Relaxed crystal structures

Ac2Ga2Te (R-3m), relaxed in r2SCAN+D4:
{"group": "R-3m", "cell": {"a": 4.437, "c": 26.643}, "sites": [["Ac", "6c", 0, 0, 0.4157], ["Ga", "6c", 0, 0, 0.1774], ["Te", "3a", 0, 0, 0]]}

Ac2Ge2Te (R-3m), relaxed in r2SCAN+D4:
{"group": "R-3m", "cell": {"a": 4.528, "c": 25.709}, "sites": [["Ac", "6c", 0, 0, 0.418], ["Ge", "6c", 0, 0, 0.1708], ["Te", "3a", 0, 0, 0]]}
